Relaxed surfaces of Ni5Zn3Ga2 (Cmmm)

Miller indices refer to the conventional cell with roughly a = 19.0 Å, b = 3.8 Å, c = 3.2 Å. A slab's termination, or an adsorbate's site, needn't be the most stable one. Unless it was free, the lattice is the bulk crystal's, which may come from another functional.

A (511) slab (10 Ga, 25 Ni and 15 Zn atoms), relaxed in r2SCAN:
50
Lattice="5.0027 0 0 -2.1419 11.3015 0 0 0 22.2978" pbc="T T F"
Zn 3.09 1.958 6.847
Zn -1.179 8.715 6.846
Ga 2.409 11.017 6.843
Ga 1.672 4.226 6.853
Zn 0.246 6.512 6.882
Ni 0.594 1.975 7.133
Ni 4.173 4.217 7.135
Ni 2.749 6.449 7.128
Ni 1.332 8.797 7.135
Ni -0.101 10.996 7.132
Ni 0.689 5.17 9.032
Ni -0.741 7.463 9.043
Zn 1.032 0.653 9.108
Ni 3.554 0.683 9.058
Ga -0.383 2.925 9.1
Ni 2.137 2.914 9.057
Zn 3.168 5.189 9.134
Zn 1.742 7.412 9.082
Ga 0.329 9.698 9.101
Ni 2.853 9.707 9.054
Ni 3.58 3.81 11.136
Zn -0.361 6.074 11.132
Ni 0.711 8.36 11.142
Ga 3.218 8.358 11.134
Ni -0.713 10.624 11.149
Zn 1.788 10.624 11.149
Ni 0.005 1.586 11.156
Ga 2.5 1.588 11.163
Zn 1.077 3.871 11.166
Ni 2.138 6.136 11.162
Ga 0.387 0.247 13.197
Ni 2.865 0.239 13.244
Zn 3.977 2.533 13.216
Zn 2.551 4.757 13.163
Ga 1.098 7.021 13.198
Ni 3.581 7.032 13.24
Zn -0.316 9.292 13.19
Ni 2.164 9.262 13.24
Ni 1.457 2.483 13.255
Ni 0.027 4.775 13.265
Ni 4.387 1.148 15.163
Ni 2.969 3.496 15.17
Ni 1.546 5.729 15.163
Ni 0.122 7.971 15.165
Ni -1.325 10.251 15.166
Zn 0.47 3.433 15.415
Ga -0.956 5.72 15.445
Zn 1.895 1.231 15.452
Zn 2.629 7.988 15.451
Ga 1.167 10.23 15.455

A (511) slab with H added as an adsorbate (20 Ga, 1 H, 50 Ni and 30 Zn atoms), relaxed in r2SCAN with the first 60 atoms held:
101
Lattice="10.0053 0 0 -2.1419 11.3015 0 0 0 22.2978" pbc="T T F"
Zn 3.09 1.958 5.597
Zn 8.092 1.958 5.597
Ga 1.672 4.226 5.603
Ga 6.675 4.226 5.603
Zn 0.246 6.512 5.632
Zn 5.249 6.512 5.632
Zn -1.179 8.715 5.596
Zn 3.824 8.715 5.596
Ga 2.409 11.017 5.593
Ga 7.412 11.017 5.593
Ni 0.594 1.975 5.883
Ni 5.596 1.975 5.883
Ni 4.173 4.217 5.885
Ni 9.176 4.217 5.885
Ni 2.749 6.449 5.878
Ni 7.752 6.449 5.878
Ni 1.332 8.797 5.885
Ni 6.334 8.797 5.885
Ni -0.101 10.996 5.882
Ni 4.902 10.996 5.882
Ni 3.554 0.683 7.808
Ni 8.557 0.683 7.808
Ni 2.137 2.914 7.807
Ni 7.14 2.914 7.807
Ni 0.689 5.17 7.782
Ni 5.691 5.17 7.782
Zn 1.742 7.412 7.832
Zn 6.744 7.412 7.832
Ni -0.741 7.463 7.793
Ni 4.261 7.463 7.793
Ni 2.853 9.707 7.804
Ni 7.856 9.707 7.804
Zn 1.032 0.653 7.858
Zn 6.035 0.653 7.858
Ga -0.383 2.925 7.85
Ga 4.62 2.925 7.85
Zn 3.168 5.189 7.884
Zn 8.17 5.189 7.884
Ga 0.329 9.698 7.851
Ga 5.331 9.698 7.851
Ni 0.005 1.586 9.906
Ga 2.5 1.588 9.913
Ni 5.007 1.586 9.906
Ga 7.503 1.588 9.913
Ni 3.58 3.81 9.886
Ni 8.583 3.81 9.886
Zn 1.077 3.871 9.916
Zn 6.08 3.871 9.916
Zn -0.361 6.074 9.882
Ni 2.138 6.136 9.912
Zn 4.641 6.074 9.882
Ni 7.141 6.136 9.912
Ni 0.711 8.36 9.892
Ga 3.218 8.358 9.884
Ni 5.714 8.36 9.892
Ga 8.221 8.358 9.884
Ni -0.713 10.624 9.899
Zn 1.788 10.624 9.899
Ni 4.29 10.624 9.899
Zn 6.791 10.624 9.899
Ga 0.388 0.244 11.946
Zn 2.557 4.744 11.928
Zn 7.554 4.758 11.913
Ga 1.101 7.013 11.947
Ga 6.1 7.023 11.947
Zn -0.313 9.289 11.94
Zn 4.685 9.298 11.939
Ni 2.869 0.239 11.995
Ni 7.868 0.238 11.985
Ga 5.381 0.258 11.961
Ni 1.456 2.481 12
Zn 3.972 2.532 11.959
Ni 6.454 2.484 12.005
Zn 8.978 2.531 11.963
Ni 0.024 4.773 12.013
Ni 5.03 4.77 12.016
Ni 3.582 7.033 11.982
Ni 8.581 7.03 11.991
Ni 2.165 9.258 11.983
Ni 7.167 9.264 11.987
Ni 9.399 1.151 13.907
Ni 7.988 3.502 13.917
Ni 1.561 5.718 13.913
Ni 6.557 5.741 13.912
Ni 0.132 7.966 13.913
Ni 5.13 7.987 13.911
Ni -1.316 10.246 13.914
Ni 3.675 10.266 13.915
Ni 4.379 1.186 13.963
Ni 3 3.476 13.972
Zn 1.876 1.216 14.192
Zn 6.919 1.233 14.191
Zn 0.478 3.437 14.159
Zn 5.526 3.467 14.166
Ga -0.946 5.724 14.196
Ga 4.058 5.742 14.185
Zn 2.634 7.991 14.194
Zn 7.638 7.991 14.201
Ga 1.176 10.23 14.202
Ga 6.18 10.237 14.201
H 3.882 2.452 14.906

A (511) slab with H added as an adsorbate (20 Ga, 1 H, 50 Ni and 30 Zn atoms), relaxed in r2SCAN with the first 60 atoms held:
101
Lattice="10.0053 0 0 -2.1419 11.3015 0 0 0 22.2978" pbc="T T F"
Zn 3.09 1.958 5.597
Zn 8.092 1.958 5.597
Ga 1.672 4.226 5.603
Ga 6.675 4.226 5.603
Zn 0.246 6.512 5.632
Zn 5.249 6.512 5.632
Zn -1.179 8.715 5.596
Zn 3.824 8.715 5.596
Ga 2.409 11.017 5.593
Ga 7.412 11.017 5.593
Ni 0.594 1.975 5.883
Ni 5.596 1.975 5.883
Ni 4.173 4.217 5.885
Ni 9.176 4.217 5.885
Ni 2.749 6.449 5.878
Ni 7.752 6.449 5.878
Ni 1.332 8.797 5.885
Ni 6.334 8.797 5.885
Ni -0.101 10.996 5.882
Ni 4.902 10.996 5.882
Ni 3.554 0.683 7.808
Ni 8.557 0.683 7.808
Ni 2.137 2.914 7.807
Ni 7.14 2.914 7.807
Ni 0.689 5.17 7.782
Ni 5.691 5.17 7.782
Zn 1.742 7.412 7.832
Zn 6.744 7.412 7.832
Ni -0.741 7.463 7.793
Ni 4.261 7.463 7.793
Ni 2.853 9.707 7.804
Ni 7.856 9.707 7.804
Zn 1.032 0.653 7.858
Zn 6.035 0.653 7.858
Ga -0.383 2.925 7.85
Ga 4.62 2.925 7.85
Zn 3.168 5.189 7.884
Zn 8.17 5.189 7.884
Ga 0.329 9.698 7.851
Ga 5.331 9.698 7.851
Ni 0.005 1.586 9.906
Ga 2.5 1.588 9.913
Ni 5.007 1.586 9.906
Ga 7.503 1.588 9.913
Ni 3.58 3.81 9.886
Ni 8.583 3.81 9.886
Zn 1.077 3.871 9.916
Zn 6.08 3.871 9.916
Zn -0.361 6.074 9.882
Ni 2.138 6.136 9.912
Zn 4.641 6.074 9.882
Ni 7.141 6.136 9.912
Ni 0.711 8.36 9.892
Ga 3.218 8.358 9.884
Ni 5.714 8.36 9.892
Ga 8.221 8.358 9.884
Ni -0.713 10.624 9.899
Zn 1.788 10.624 9.899
Ni 4.29 10.624 9.899
Zn 6.791 10.624 9.899
Ga 0.387 0.244 11.941
Ga 5.393 0.246 11.943
Zn 2.549 4.76 11.911
Zn 7.555 4.751 11.914
Ga 1.097 7.024 11.948
Ga 6.105 7.013 11.947
Zn 4.685 9.287 11.936
Ni 2.859 0.241 11.997
Ni 7.879 0.239 11.996
Ni 1.454 2.479 12.002
Zn 3.976 2.534 11.966
Ni 6.454 2.481 12.003
Zn 8.983 2.522 11.985
Ni 0.025 4.777 12.003
Ni 5.026 4.771 12.015
Ni 3.583 7.031 11.985
Ni 8.587 7.029 11.982
Zn -0.323 9.302 11.956
Ni 2.165 9.261 11.98
Ni 7.17 9.266 11.995
Ni 4.406 1.148 13.911
Ni 2.977 3.514 13.917
Ni 7.975 3.493 13.924
Ni 1.545 5.738 13.909
Ni 6.555 5.722 13.912
Ni 0.121 7.98 13.918
Ni 5.124 7.954 13.911
Ni 3.672 10.248 13.911
Ni 9.411 1.113 13.96
Ni -1.338 10.274 13.969
Zn 0.474 3.455 14.149
Zn 6.905 1.232 14.199
Zn 1.958 1.277 14.192
Zn 5.477 3.434 14.166
Ga -0.953 5.723 14.191
Ga 4.051 5.721 14.198
Zn 2.633 7.984 14.2
Zn 7.635 7.981 14.197
Ga 1.19 10.225 14.191
Ga 6.128 10.199 14.167
H 0.454 0.286 14.927

A (511) slab with CH3 added as an adsorbate (1 C, 20 Ga, 3 H, 50 Ni and 30 Zn atoms), relaxed in r2SCAN with the first 60 atoms held:
104
Lattice="10.0053 0 0 -2.1419 11.3015 0 0 0 22.2978" pbc="T T F"
Zn 3.09 1.958 5.597
Zn 8.092 1.958 5.597
Ga 1.672 4.226 5.603
Ga 6.675 4.226 5.603
Zn 0.246 6.512 5.632
Zn 5.249 6.512 5.632
Zn -1.179 8.715 5.596
Zn 3.824 8.715 5.596
Ga 2.409 11.017 5.593
Ga 7.412 11.017 5.593
Ni 0.594 1.975 5.883
Ni 5.596 1.975 5.883
Ni 4.173 4.217 5.885
Ni 9.176 4.217 5.885
Ni 2.749 6.449 5.878
Ni 7.752 6.449 5.878
Ni 1.332 8.797 5.885
Ni 6.334 8.797 5.885
Ni -0.101 10.996 5.882
Ni 4.902 10.996 5.882
Ni 3.554 0.683 7.808
Ni 8.557 0.683 7.808
Ni 2.137 2.914 7.807
Ni 7.14 2.914 7.807
Ni 0.689 5.17 7.782
Ni 5.691 5.17 7.782
Zn 1.742 7.412 7.832
Zn 6.744 7.412 7.832
Ni -0.741 7.463 7.793
Ni 4.261 7.463 7.793
Ni 2.853 9.707 7.804
Ni 7.856 9.707 7.804
Zn 1.032 0.653 7.858
Zn 6.035 0.653 7.858
Ga -0.383 2.925 7.85
Ga 4.62 2.925 7.85
Zn 3.168 5.189 7.884
Zn 8.17 5.189 7.884
Ga 0.329 9.698 7.851
Ga 5.331 9.698 7.851
Ni 0.005 1.586 9.906
Ga 2.5 1.588 9.913
Ni 5.007 1.586 9.906
Ga 7.503 1.588 9.913
Ni 3.58 3.81 9.886
Ni 8.583 3.81 9.886
Zn 1.077 3.871 9.916
Zn 6.08 3.871 9.916
Zn -0.361 6.074 9.882
Ni 2.138 6.136 9.912
Zn 4.641 6.074 9.882
Ni 7.141 6.136 9.912
Ni 0.711 8.36 9.892
Ga 3.218 8.358 9.884
Ni 5.714 8.36 9.892
Ga 8.221 8.358 9.884
Ni -0.713 10.624 9.899
Zn 1.788 10.624 9.899
Ni 4.29 10.624 9.899
Zn 6.791 10.624 9.899
Ga 0.377 0.237 11.942
Zn 7.554 4.759 11.911
Ga 1.094 7.006 11.947
Ga 6.092 7.027 11.942
Zn -0.317 9.282 11.936
Zn 4.675 9.298 11.936
Ni 2.871 0.235 11.998
Ni 7.858 0.232 11.971
Ga 5.362 0.266 11.993
Ni 1.455 2.484 11.992
Zn 3.966 2.531 11.988
Ni 6.454 2.486 11.989
Zn 8.977 2.527 11.956
Zn 2.557 4.727 11.96
Ni 0.019 4.77 12.011
Ni 5.03 4.774 12.001
Ni 3.573 7.032 11.968
Ni 8.572 7.027 11.994
Ni 2.162 9.252 11.976
Ni 7.159 9.262 11.985
Ni 9.369 1.144 13.903
Ni 7.987 3.493 13.91
Ni 1.546 5.724 13.922
Ni 6.551 5.744 13.904
Ni 0.119 7.955 13.915
Ni 5.122 7.993 13.91
Ni -1.337 10.22 13.909
Ni 3.671 10.248 13.921
Ni 4.33 1.201 14.027
Ni 2.996 3.426 14.044
Zn 1.815 1.177 14.126
Zn 6.913 1.221 14.149
Zn 0.467 3.43 14.143
Zn 5.531 3.475 14.121
Ga 4.051 5.759 14.139
Ga -0.955 5.716 14.195
Zn 2.622 7.987 14.195
Zn 7.625 7.981 14.203
Ga 1.164 10.211 14.179
Ga 6.17 10.23 14.206
C 4.066 2.586 15.681
H 4.075 1.542 16.042
H 3.129 3.034 16.063
H 4.876 3.089 16.226

A (511) slab with CH3 added as an adsorbate (1 C, 20 Ga, 3 H, 50 Ni and 30 Zn atoms), relaxed in r2SCAN with the first 60 atoms held:
104
Lattice="10.0053 0 0 -2.1419 11.3015 0 0 0 22.2978" pbc="T T F"
Zn 3.09 1.958 5.597
Zn 8.092 1.958 5.597
Ga 1.672 4.226 5.603
Ga 6.675 4.226 5.603
Zn 0.246 6.512 5.632
Zn 5.249 6.512 5.632
Zn -1.179 8.715 5.596
Zn 3.824 8.715 5.596
Ga 2.409 11.017 5.593
Ga 7.412 11.017 5.593
Ni 0.594 1.975 5.883
Ni 5.596 1.975 5.883
Ni 4.173 4.217 5.885
Ni 9.176 4.217 5.885
Ni 2.749 6.449 5.878
Ni 7.752 6.449 5.878
Ni 1.332 8.797 5.885
Ni 6.334 8.797 5.885
Ni -0.101 10.996 5.882
Ni 4.902 10.996 5.882
Ni 3.554 0.683 7.808
Ni 8.557 0.683 7.808
Ni 2.137 2.914 7.807
Ni 7.14 2.914 7.807
Ni 0.689 5.17 7.782
Ni 5.691 5.17 7.782
Zn 1.742 7.412 7.832
Zn 6.744 7.412 7.832
Ni -0.741 7.463 7.793
Ni 4.261 7.463 7.793
Ni 2.853 9.707 7.804
Ni 7.856 9.707 7.804
Zn 1.032 0.653 7.858
Zn 6.035 0.653 7.858
Ga -0.383 2.925 7.85
Ga 4.62 2.925 7.85
Zn 3.168 5.189 7.884
Zn 8.17 5.189 7.884
Ga 0.329 9.698 7.851
Ga 5.331 9.698 7.851
Ni 0.005 1.586 9.906
Ga 2.5 1.588 9.913
Ni 5.007 1.586 9.906
Ga 7.503 1.588 9.913
Ni 3.58 3.81 9.886
Ni 8.583 3.81 9.886
Zn 1.077 3.871 9.916
Zn 6.08 3.871 9.916
Zn -0.361 6.074 9.882
Ni 2.138 6.136 9.912
Zn 4.641 6.074 9.882
Ni 7.141 6.136 9.912
Ni 0.711 8.36 9.892
Ga 3.218 8.358 9.884
Ni 5.714 8.36 9.892
Ga 8.221 8.358 9.884
Ni -0.713 10.624 9.899
Zn 1.788 10.624 9.899
Ni 4.29 10.624 9.899
Zn 6.791 10.624 9.899
Ga 0.379 0.234 11.95
Ga 5.376 0.253 11.943
Zn 7.546 4.745 11.906
Ga 6.101 7.014 11.936
Zn 4.685 9.293 11.938
Ni 2.852 0.24 11.971
Ni 7.853 0.234 11.997
Ni 1.452 2.474 11.992
Zn 3.963 2.538 11.962
Ni 6.451 2.479 11.997
Zn 8.977 2.521 11.961
Ni 0.035 4.772 12.016
Zn 2.529 4.771 11.952
Ni 5.024 4.766 11.991
Ga 1.094 7.013 11.967
Ni 3.576 7.032 11.981
Ni 8.596 7.034 11.993
Zn -0.312 9.267 11.983
Ni 2.161 9.257 11.981
Ni 7.157 9.258 11.987
Ni 9.375 1.133 13.915
Ni 4.372 1.17 13.908
Ni 7.941 3.444 13.909
Ni 2.951 3.487 13.927
Ni 6.514 5.716 13.901
Ni 5.129 7.961 13.906
Ni -1.335 10.244 13.927
Ni 3.67 10.263 13.909
Ni 1.474 5.765 14.029
Ni 0.126 7.896 14.027
Zn 0.45 3.413 14.148
Ga -1.06 5.646 14.101
Ga 4.057 5.696 14.139
Zn 2.675 8.02 14.147
Ga 1.163 10.273 14.145
Zn 1.875 1.228 14.199
Zn 6.877 1.214 14.207
Zn 5.458 3.424 14.163
Zn 7.613 7.978 14.183
Ga 6.162 10.224 14.204
C 1.231 7.107 15.702
H 1.247 6.07 16.079
H 0.302 7.562 16.085
H 2.047 7.622 16.226

A (511) slab with CH3 added as an adsorbate (1 C, 20 Ga, 3 H, 50 Ni and 30 Zn atoms), relaxed in r2SCAN with the first 60 atoms held:
104
Lattice="10.0053 0 0 -2.1419 11.3015 0 0 0 22.2978" pbc="T T F"
Zn 3.09 1.958 5.597
Zn 8.092 1.958 5.597
Ga 1.672 4.226 5.603
Ga 6.675 4.226 5.603
Zn 0.246 6.512 5.632
Zn 5.249 6.512 5.632
Zn -1.179 8.715 5.596
Zn 3.824 8.715 5.596
Ga 2.409 11.017 5.593
Ga 7.412 11.017 5.593
Ni 0.594 1.975 5.883
Ni 5.596 1.975 5.883
Ni 4.173 4.217 5.885
Ni 9.176 4.217 5.885
Ni 2.749 6.449 5.878
Ni 7.752 6.449 5.878
Ni 1.332 8.797 5.885
Ni 6.334 8.797 5.885
Ni -0.101 10.996 5.882
Ni 4.902 10.996 5.882
Ni 3.554 0.683 7.808
Ni 8.557 0.683 7.808
Ni 2.137 2.914 7.807
Ni 7.14 2.914 7.807
Ni 0.689 5.17 7.782
Ni 5.691 5.17 7.782
Zn 1.742 7.412 7.832
Zn 6.744 7.412 7.832
Ni -0.741 7.463 7.793
Ni 4.261 7.463 7.793
Ni 2.853 9.707 7.804
Ni 7.856 9.707 7.804
Zn 1.032 0.653 7.858
Zn 6.035 0.653 7.858
Ga -0.383 2.925 7.85
Ga 4.62 2.925 7.85
Zn 3.168 5.189 7.884
Zn 8.17 5.189 7.884
Ga 0.329 9.698 7.851
Ga 5.331 9.698 7.851
Ni 0.005 1.586 9.906
Ga 2.5 1.588 9.913
Ni 5.007 1.586 9.906
Ga 7.503 1.588 9.913
Ni 3.58 3.81 9.886
Ni 8.583 3.81 9.886
Zn 1.077 3.871 9.916
Zn 6.08 3.871 9.916
Zn -0.361 6.074 9.882
Ni 2.138 6.136 9.912
Zn 4.641 6.074 9.882
Ni 7.141 6.136 9.912
Ni 0.711 8.36 9.892
Ga 3.218 8.358 9.884
Ni 5.714 8.36 9.892
Ga 8.221 8.358 9.884
Ni -0.713 10.624 9.899
Zn 1.788 10.624 9.899
Ni 4.29 10.624 9.899
Zn 6.791 10.624 9.899
Ga 0.381 0.24 11.939
Zn 7.55 4.758 11.914
Ga 1.107 7.01 11.944
Ga 6.1 7.029 11.94
Zn -0.31 9.283 11.933
Zn 4.686 9.303 11.936
Ni 2.863 0.236 11.998
Ni 7.865 0.24 11.979
Ga 5.364 0.266 11.993
Ni 1.445 2.471 11.988
Zn 3.961 2.529 11.994
Ni 6.452 2.475 11.988
Zn 8.973 2.532 11.953
Zn 2.558 4.725 11.962
Ni 0.024 4.779 12.007
Ni 5.022 4.78 12.002
Ni 3.586 7.034 11.976
Ni 8.585 7.031 11.996
Ni 2.174 9.257 11.975
Ni 7.171 9.267 11.988
Ni 9.46 1.197 13.901
Ni 8.075 3.541 13.919
Ni 1.611 5.766 13.922
Ni 6.627 5.806 13.91
Ni 0.188 7.993 13.913
Ni 5.191 8.031 13.912
Ni -1.249 10.286 13.906
Ni 3.741 10.291 13.925
Ni 4.44 1.257 14.04
Zn 0.542 3.483 14.123
Ni 3.099 3.496 14.059
Zn 5.64 3.543 14.087
Zn 1.926 1.25 14.17
Zn 6.987 1.275 14.174
Ga -0.89 5.765 14.2
Ga 4.124 5.789 14.171
Zn 2.695 8.025 14.194
Zn 7.7 8.043 14.202
Ga 1.24 10.247 14.159
Ga 6.246 10.284 14.199
C 3.409 2.181 15.719
H 4.341 1.713 16.08
H 3.417 3.211 16.113
H 2.594 1.667 16.244

A (511) slab with CH3 added as an adsorbate (1 C, 20 Ga, 3 H, 50 Ni and 30 Zn atoms), relaxed in r2SCAN with the first 60 atoms held:
104
Lattice="10.0053 0 0 -2.1419 11.3015 0 0 0 22.2978" pbc="T T F"
Zn 3.09 1.958 5.597
Zn 8.092 1.958 5.597
Ga 1.672 4.226 5.603
Ga 6.675 4.226 5.603
Zn 0.246 6.512 5.632
Zn 5.249 6.512 5.632
Zn -1.179 8.715 5.596
Zn 3.824 8.715 5.596
Ga 2.409 11.017 5.593
Ga 7.412 11.017 5.593
Ni 0.594 1.975 5.883
Ni 5.596 1.975 5.883
Ni 4.173 4.217 5.885
Ni 9.176 4.217 5.885
Ni 2.749 6.449 5.878
Ni 7.752 6.449 5.878
Ni 1.332 8.797 5.885
Ni 6.334 8.797 5.885
Ni -0.101 10.996 5.882
Ni 4.902 10.996 5.882
Ni 3.554 0.683 7.808
Ni 8.557 0.683 7.808
Ni 2.137 2.914 7.807
Ni 7.14 2.914 7.807
Ni 0.689 5.17 7.782
Ni 5.691 5.17 7.782
Zn 1.742 7.412 7.832
Zn 6.744 7.412 7.832
Ni -0.741 7.463 7.793
Ni 4.261 7.463 7.793
Ni 2.853 9.707 7.804
Ni 7.856 9.707 7.804
Zn 1.032 0.653 7.858
Zn 6.035 0.653 7.858
Ga -0.383 2.925 7.85
Ga 4.62 2.925 7.85
Zn 3.168 5.189 7.884
Zn 8.17 5.189 7.884
Ga 0.329 9.698 7.851
Ga 5.331 9.698 7.851
Ni 0.005 1.586 9.906
Ga 2.5 1.588 9.913
Ni 5.007 1.586 9.906
Ga 7.503 1.588 9.913
Ni 3.58 3.81 9.886
Ni 8.583 3.81 9.886
Zn 1.077 3.871 9.916
Zn 6.08 3.871 9.916
Zn -0.361 6.074 9.882
Ni 2.138 6.136 9.912
Zn 4.641 6.074 9.882
Ni 7.141 6.136 9.912
Ni 0.711 8.36 9.892
Ga 3.218 8.358 9.884
Ni 5.714 8.36 9.892
Ga 8.221 8.358 9.884
Ni -0.713 10.624 9.899
Zn 1.788 10.624 9.899
Ni 4.29 10.624 9.899
Zn 6.791 10.624 9.899
Ga 5.391 0.244 11.946
Zn 2.549 4.762 11.908
Zn 7.549 4.757 11.907
Ga 6.099 7.016 11.948
Zn -0.315 9.288 11.931
Zn 4.688 9.291 11.935
Ni 2.855 0.231 11.983
Ni 7.897 0.244 12.019
Ga 0.373 0.26 11.982
Ni 1.461 2.489 11.989
Zn 3.981 2.529 11.959
Ni 6.46 2.482 12
Zn 8.98 2.516 11.993
Ni 0.017 4.764 12.01
Ni 5.022 4.772 12.013
Ga 1.094 7.017 11.951
Ni 3.577 7.032 11.988
Ni 8.583 7.029 11.984
Ni 2.164 9.262 11.987
Ni 7.17 9.258 11.987
Ni 4.375 1.141 13.911
Ni 2.972 3.498 13.904
Ni 7.935 3.513 13.91
Ni 1.539 5.721 13.914
Ni 6.538 5.722 13.911
Ni 0.114 7.97 13.913
Ni 5.111 7.957 13.911
Ni -1.323 10.208 13.906
Ni 3.669 10.237 13.91
Zn 1.921 1.228 14.134
Ni 9.369 1.166 14.075
Zn 0.478 3.451 14.124
Zn 6.858 1.221 14.171
Zn 5.457 3.433 14.164
Ga -0.964 5.728 14.187
Ga 4.041 5.716 14.196
Zn 2.618 7.976 14.201
Zn 7.62 7.968 14.203
Ga 1.173 10.217 14.205
Ga 6.154 10.202 14.173
C -0.122 1.612 15.96
H 0.051 2.644 16.287
H 0.7 1.016 16.363
H 8.967 1.288 16.46
